Relaxed structures: Hf5Al2N3

In Hf5Al2N3, one Al atom in 8 was replaced by Co or Ga. All runs used one cell of 40 atoms, in which the atoms and the lattice relaxed.

Co substituting for Al in Hf5Al2N3 (R-3m), 1 in 8, spin-polarized, relaxed in r2SCAN:
{"group": "R3m", "cell": {"a": 6.357, "c": 50.548}, "sites": [["Al", "3a", 0, 0, 0.5964], ["Al", "9b", 0, 0.5, 0.5965], ["Al", "9b", 0.004, 0.502, 0.4036], ["Co", "3a", 0, 0, 0.4048], ["Hf", "3a", 0, 0, 0.2183], ["Hf", "3a", 0, 0, 0.3087], ["Hf", "3a", 0, 0, 0.4994], ["Hf", "3a", 0, 0, 0.6917], ["Hf", "3a", 0, 0, 0.7814], ["Hf", "9b", 0.1668, 0.3336, 0.6418], ["Hf", "9b", 0.1668, 0.3337, 0.8332], ["Hf", "9b", 0.167, 0.3339, 0.5517], ["Hf", "9b", 0.1683, 0.3365, 0.0259], ["Hf", "9b", 0.1686, 0.3371, 0.114], ["N", "3a", 0, 0, 0.0009], ["N", "3a", 0, 0, 0.1408], ["N", "3a", 0, 0, 0.8583], ["N", "9b", 0.167, 0.334, 0.3339], ["N", "9b", 0.167, 0.334, 0.1917], ["N", "9b", 0.1673, 0.3346, 0.4743]]}

Co substituting for Al in Hf5Al2N3 (R-3m), 1 in 8, spin-polarized, relaxed in PBEsol:
{"group": "R3m", "cell": {"a": 6.329, "c": 50.112}, "sites": [["Al", "3a", 0, 0, 0.5965], ["Al", "9b", 0.0002, 0.5001, 0.5965], ["Al", "9b", 0.0118, 0.5059, 0.4037], ["Co", "3a", 0, 0, 0.4049], ["Hf", "3a", 0, 0, 0.2179], ["Hf", "3a", 0, 0, 0.309], ["Hf", "3a", 0, 0, 0.4991], ["Hf", "3a", 0, 0, 0.6916], ["Hf", "3a", 0, 0, 0.7819], ["Hf", "9b", 0.1669, 0.3339, 0.833], ["Hf", "9b", 0.167, 0.334, 0.5513], ["Hf", "9b", 0.1671, 0.3341, 0.6421], ["Hf", "9b", 0.1688, 0.3377, 0.0262], ["Hf", "9b", 0.169, 0.3379, 0.1138], ["N", "3a", 0, 0, 0.0012], ["N", "3a", 0, 0, 0.14], ["N", "3a", 0, 0, 0.8585], ["N", "9b", 0.1668, 0.3335, 0.334], ["N", "9b", 0.167, 0.334, 0.192], ["N", "9b", 0.1671, 0.3341, 0.4738]]}

Ga substituting for Al in Hf5Al2N3 (R-3m), 1 in 8, relaxed in r2SCAN:
{"group": "R3m", "cell": {"a": 6.353, "c": 50.716}, "sites": [["Al", "3a", 0, 0, 0.9036], ["Al", "9b", 0.1667, 0.3334, 0.2369], ["Al", "9b", 0.1679, 0.3358, 0.4297], ["Ga", "3a", 0, 0, 0.0965], ["Hf", "3a", 0, 0, 0.0002], ["Hf", "3a", 0, 0, 0.1916], ["Hf", "3a", 0, 0, 0.2815], ["Hf", "3a", 0, 0, 0.7185], ["Hf", "3a", 0, 0, 0.8082], ["Hf", "9b", 0.0001, 0.5, 0.8079], ["Hf", "9b", 0.0002, 0.5001, 0.2815], ["Hf", "9b", 0.0002, 0.5001, 0.0001], ["Hf", "9b", 0.0003, 0.5001, 0.1916], ["Hf", "9b", 0.0005, 0.5002, 0.7189], ["N", "3a", 0, 0, 0.3588], ["N", "3a", 0, 0, 0.4997], ["N", "3a", 0, 0, 0.6416], ["N", "9b", 0.0001, 0.5, 0.6416], ["N", "9b", 0.1668, 0.3337, 0.6921], ["N", "9b", 0.1669, 0.3338, 0.8331]]}

Ga substituting for Al in Hf5Al2N3 (R-3m), 1 in 8, relaxed in PBEsol:
{"group": "R3m", "cell": {"a": 6.326, "c": 50.393}, "sites": [["Al", "3a", 0, 0, 0.5964], ["Al", "9b", 0.0001, 0.5, 0.5964], ["Al", "9b", 0.0027, 0.5013, 0.4037], ["Ga", "3a", 0, 0, 0.4036], ["Hf", "3a", 0, 0, 0.2182], ["Hf", "3a", 0, 0, 0.3085], ["Hf", "3a", 0, 0, 0.4998], ["Hf", "3a", 0, 0, 0.6917], ["Hf", "3a", 0, 0, 0.7818], ["Hf", "9b", 0.1667, 0.3335, 0.5515], ["Hf", "9b", 0.1667, 0.3335, 0.0253], ["Hf", "9b", 0.1668, 0.3336, 0.8332], ["Hf", "9b", 0.1668, 0.3336, 0.6418], ["Hf", "9b", 0.1669, 0.3338, 0.1148], ["N", "3a", 0, 0, 0.0003], ["N", "3a", 0, 0, 0.1408], ["N", "3a", 0, 0, 0.8588], ["N", "9b", 0.0004, 0.5002, 0.0002], ["N", "9b", 0.0005, 0.5002, 0.1409], ["N", "9b", 0.1667, 0.3333, 0.1921]]}
